Relaxed crystal structures

Cu4Ag3 (I4/mmm), relaxed in r2SCAN:
{"group": "I4/mmm", "cell": {"a": 2.848, "c": 24.095}, "sites": [["Cu", "4e", 0, 0, 0.1618], ["Cu", "4e", 0, 0, 0.2795], ["Ag", "2a", 0, 0, 0], ["Ag", "4e", 0, 0, 0.4124]]}

Sr2Zn3 (Cmcm), relaxed in r2SCAN:
{"group": "Cmcm", "cell": {"a": 4.411, "b": 27.96, "c": 4.491}, "sites": [["Sr", "4c", 0, 0.0681, 0.25], ["Sr", "4c", 0, 0.7983, 0.25], ["Zn", "4c", 0, 0.3847, 0.25], ["Zn", "4c", 0, 0.4768, 0.25], ["Zn", "4c", 0, 0.6628, 0.25]]}

Sr2Zn3 (Immm), relaxed in r2SCAN:
{"group": "Immm", "cell": {"a": 4.407, "b": 11.119, "c": 11.774}, "sites": [["Sr", "4g", 0, 0.2022, 0], ["Sr", "4i", 0, 0, 0.3137], ["Zn", "4j", 0.5, 0, 0.1065], ["Zn", "8l", 0, 0.2999, 0.2781]]}
